Relaxed point defects in KSr4Ba3Ta4Ir4O24 (P-43m)

Each is one defect in a periodic cell, named by the atoms that it adds and removes. Nearby atoms may have rearranged, and its site needn't be the most stable one. Unless it was free, the lattice is the bulk crystal's, which may come from another functional.

One O vacancy (Ba6Ir8K2O47Sr8Ta8, net moment 1.1 μB), relaxed in r2SCAN:
79
Lattice="8.0191 8.0191 0 8.0191 0 8.0191 -16.0383 -16.0383 -16.0383" pbc="T T T"
O -13.928 -13.928 -15.964
O -10.059 -10.059 -16.024
Ta -14.02 -14.02 -14.094
O -10.066 -12.014 -14.052
Ta -10.029 -10.029 -14.065
O -8.064 -10.084 -13.995
O -5.965 -7.949 -13.956
O -12.073 -14.015 -13.85
Sr -11.972 -11.972 -12.06
O -10.079 -10.079 -12.068
Ba -8.06 -8.06 -12.064
Ir -6.019 -6.019 -10.384
O -4.023 -6.008 -10.291
O -5.975 -8.028 -10.183
O -10.093 -15.996 -10.111
Ta -10.032 -14.029 -10.064
O -7.983 -10.064 -10.097
Ta -6.019 -10.031 -10.057
O -8.073 -13.988 -10.015
Ir -10.032 -10.032 -10.042
O -2.07 -4.031 -10.045
O -5.985 -10.092 -8.085
O -2.143 -5.969 -8.089
K -7.993 -7.993 -8.045
Ba -4.054 -7.979 -8.048
Sr -4.027 -4.027 -8.016
Ba -0.027 -3.993 -8.04
O -2.038 -2.038 -7.995
O -5.847 -5.847 -7.884
O -3.995 -10.066 -6.033
Ir -6.013 -10.029 -6.019
O -2.065 -8.064 -5.976
O -5.97 -7.985 -6.028
Ta -6.012 -6.012 -6.014
Ir -2.01 -6.016 -6.017
O -2.039 -3.994 -6.01
O -0.043 -2.058 -5.96
Ta -2.009 -2.009 -6.03
O -4.019 -5.999 -5.88
O 0.07 -5.965 -5.937
O 2.024 -4.054 -5.831
Sr -4.029 -8 -4.042
O -2.028 -5.968 -4.01
Sr -4.029 -4.029 -4.033
Sr -0.069 -3.971 -4.033
O -2.057 -2.057 -4.044
O 2.081 -1.913 -4.015
Ba 0.008 0.008 -4.026
O 1.982 1.982 -3.989
O 2.012 -4.023 -2.272
O -0.009 -5.975 -2.164
O -2.045 -7.983 -2.078
O 0.043 -2.074 -2.092
O 4.032 2.035 -2.074
Ta -2.012 -6.019 -2.038
O -2.019 -4.031 -2.031
O 3.988 -2.07 -2.026
Ir -2.006 -2.006 -2.025
Ta 2.009 -2.013 -2.045
O 2.05 -0.054 -1.995
Ir 2.004 2.004 -1.999
O 2.05 -2.143 -0.07
O 5.946 2.034 -0.066
Sr 4.067 4.067 -0.062
Ba 0.04 -4.054 -0.029
K -0.023 -0.023 -0.024
Ba 4.026 -0.027 -0.021
Ir 2.003 -2.01 2.002
O 4.025 -2.039 2.009
Ir 6.009 2.006 2.001
O 8.053 2.049 1.991
O 5.962 -0.043 2.059
O 10.039 4 2.139
Sr 4.048 -0.069 3.987
O 6.106 2.081 4.005
Sr 8.038 3.99 3.977
O 10.07 5.991 4.009
O 10.054 4.032 5.945
O 12.008 6 5.988
